Relaxed surfaces of Se5Sb3SAs (P3m1)

Miller indices refer to the conventional cell with roughly a = 3.9 Å, c = 19.3 Å. A slab's termination, or an adsorbate's site, needn't be the most stable one. Unless it was free, the lattice is the bulk crystal's, which may come from another functional.

A (0001) slab (1 As, 1 S, 3 Sb and 5 Se atoms), relaxed in r2SCAN+rVV10 with the first 4 atoms held:
10
Lattice="3.9347 0 0 -1.9674 3.4076 0 0 0 30.6323" pbc="T T F"
Sb 0 2.272 12.124
Se 1.967 1.136 13.722
Se 0 2.272 16.757
Sb 1.967 1.136 18.342
Se 0 2.272 7.153
As 1.967 1.136 8.523
Se 0 0 10.238
S 0 0 20.122
Sb 0 2.272 21.905
Se 1.967 1.136 23.485

A (11-20) slab (6 As, 6 S, 18 Sb and 30 Se atoms), relaxed in r2SCAN+rVV10 with the first 20 atoms held:
60
Lattice="6.8152 0 0 0 19.397 0 0 0 24.1168" pbc="T T F"
Se 0 0.005 11.075
Sb 2.272 1.91 11.075
Se 4.543 3.508 11.075
Se 2.272 6.542 11.075
Sb 4.543 8.128 11.075
S 0 9.909 11.075
Sb 2.272 11.694 11.075
Se 4.543 13.278 11.075
Se 2.272 16.323 11.075
As 4.543 17.697 11.075
Se 3.408 0.005 13.042
Sb 5.679 1.91 13.042
Se 1.136 3.508 13.042
Se 5.679 6.542 13.042
Sb 1.136 8.128 13.042
S 3.408 9.909 13.042
Sb 5.679 11.694 13.042
Se 1.136 13.278 13.042
Se 5.679 16.323 13.042
As 1.136 17.697 13.042
Se 2.038 6.672 6.941
Sb 4.214 8.032 6.949
Sb 2.471 1.92 7.017
Se 4.653 3.291 7.009
Sb 2.52 11.735 6.957
Se 4.696 13.09 6.96
S 6.773 9.884 7.13
Se 6.723 19.364 7.078
Se 2.031 16.286 7.219
As 4.026 17.538 7.267
S 3.36 9.879 8.509
Se 3.249 0.012 8.777
Se 1.245 3.379 8.845
Se 5.45 6.633 8.818
Sb 0.907 8.194 8.784
Sb 5.835 11.561 8.809
Se 1.272 13.127 8.833
As 0.737 17.821 8.767
Sb 5.788 1.81 8.872
Se 5.4 16.344 8.963
Sb 2.38 1.81 15.245
Se 1.992 16.344 15.154
Se 6.657 0.012 15.339
Se 4.652 3.379 15.272
Se 2.042 6.633 15.298
Sb 4.314 8.194 15.333
Sb 2.427 11.561 15.308
Se 4.68 13.127 15.284
As 4.145 17.821 15.35
S 6.767 9.879 15.608
As 0.618 17.538 16.85
Se 5.439 16.286 16.898
S 3.366 9.884 16.987
Se 3.316 19.364 17.039
Sb 5.879 1.92 17.1
Se 1.246 3.291 17.108
Se 5.445 6.672 17.176
Sb 0.807 8.032 17.168
Sb 5.927 11.735 17.16
Se 1.289 13.09 17.157

A (0001) slab (1 As, 1 S, 3 Sb and 5 Se atoms), relaxed in r2SCAN+rVV10 with the first 4 atoms held:
10
Lattice="3.9347 0 0 -1.9674 3.4076 0 0 0 30.6428" pbc="T T F"
Sb 0 2.272 12.292
Se 1.967 1.136 13.876
Se 0 2.272 16.92
As 1.967 1.136 18.295
Se 0 2.272 7.153
Sb 1.967 1.136 8.732
S 0 0 10.515
Se 0 0 20.002
Sb 0 2.272 21.897
Se 1.967 1.136 23.494

A (01-13) slab (8 As, 8 S, 24 Sb and 40 Se atoms), relaxed in r2SCAN+rVV10 with the first 30 atoms held:
80
Lattice="7.8695 0 0 -1.9674 21.9259 0 0 0 26.3382" pbc="T T F"
Se 1.967 6.317 11.336
Se 5.902 6.317 11.336
Sb 0 8.25 11.602
Sb 3.935 8.25 11.602
S 1.967 10.355 11.776
S 5.902 10.355 11.776
Sb 0 12.464 11.949
Sb 3.935 12.464 11.949
Se 1.967 14.395 12.215
Se 5.902 14.395 12.215
Se 1.967 18.147 12.805
Se 5.902 18.147 12.805
As 0 19.893 13.169
As 3.935 19.893 13.169
Se 0 0.004 13.379
Se 3.935 0.004 13.379
Sb 1.967 2.219 13.496
Sb 5.902 2.219 13.496
Se 0 4.163 13.756
Se 3.935 4.163 13.756
Se 0 7.906 14.351
Se 3.935 7.906 14.351
Sb 1.967 9.838 14.616
Sb 5.902 9.838 14.616
S 0 11.944 14.791
S 3.935 11.944 14.791
Sb 1.967 14.053 14.963
Sb 5.902 14.053 14.963
Se 0 15.983 15.23
Se 3.935 15.983 15.23
Se 1.822 18.333 7.335
Se 5.991 18.398 7.302
Sb -0.06 20.507 7.48
Sb 3.846 20.873 7.54
As -0.05 16.854 7.58
Se 7.775 0.666 7.665
Se 3.959 0.767 7.686
Se -0.017 4.588 8.49
Se 3.929 4.58 8.51
Sb 1.959 6.308 8.649
Sb 5.891 6.327 8.647
S -0.015 8.76 8.951
S 3.942 8.761 8.953
Sb 1.964 10.626 9.145
Sb 5.897 10.565 9.136
Se 0.01 12.672 9.37
Se 3.923 12.671 9.37
Se -0.116 16.472 10.02
Se 3.858 20.238 10.105
Se -0.015 20.386 10.107
Se 3.945 16.502 10.167
As 2.16 18.182 10.21
As 5.809 18.101 10.257
Se 1.903 2.48 10.445
Sb 0.015 0.617 10.496
Sb 3.845 0.631 10.463
Se 5.887 2.615 10.878
Se 3.901 19.575 15.564
Se -0.072 19.654 15.643
As 1.492 21.596 16.131
Se 1.881 1.613 16.153
As 5.504 21.344 16.174
Sb 3.911 4.146 16.443
Sb -0.021 4.208 16.447
Se 5.808 1.441 16.518
Se 1.972 5.901 16.617
Se 5.89 5.917 16.614
Se 1.96 9.623 17.186
Se 5.932 9.625 17.19
Sb -0.008 11.658 17.416
Sb 3.933 11.739 17.432
S 2.008 13.528 17.604
S 5.895 13.525 17.604
Sb 0.045 15.938 17.924
Sb 3.953 15.957 17.924
Se 1.987 17.687 18.097
Se 5.96 17.651 18.122
Se 5.219 20.877 18.577
Se 1.451 21.388 18.585
As 5.49 0.646 18.818

A (01-14) slab (4 As, 4 S, 12 Sb and 20 Se atoms), relaxed in r2SCAN+rVV10 with the first 20 atoms held:
40
Lattice="3.9347 0 0 0 23.7071 0 0 0 22.9101" pbc="T T F"
Sb 1.967 10.221 9.928
Se 0 12.17 9.947
Se 0 0.258 9.988
S 0 8.107 10.025
Sb 1.967 22.004 9.978
Se 0 4.047 10.102
Sb 1.967 5.997 10.12
Se 0 15.967 10.055
Se 0 19.793 10.143
As 1.967 17.745 10.194
Sb 0 12.181 12.716
Se 1.967 14.129 12.735
Sb 0 0.257 12.766
Se 1.967 2.217 12.776
S 1.967 10.067 12.813
Se 1.967 17.927 12.843
Se 1.967 6.006 12.89
Sb 0 7.956 12.908
Se 1.967 21.752 12.931
As 0 19.704 12.982
Se 1.967 10.094 7.348
Sb 0 3.7 7.441
S 1.967 6.164 7.433
Sb 0 8.012 7.381
Se 1.967 17.841 7.441
Sb 0 19.776 7.422
Se 1.967 21.922 7.424
Se 1.967 1.963 7.527
As 0 15.554 7.634
Se 1.967 13.998 7.693
Se 0 16.197 15.319
Sb 1.967 2.502 15.444
Se 0 4.243 15.419
S 0 12.008 15.4
Sb 1.967 14.462 15.399
Se 0 19.844 15.375
As 1.967 21.822 15.409
Se 0 8.08 15.489
Sb 1.967 10.164 15.458
Se 0 23.62 15.635
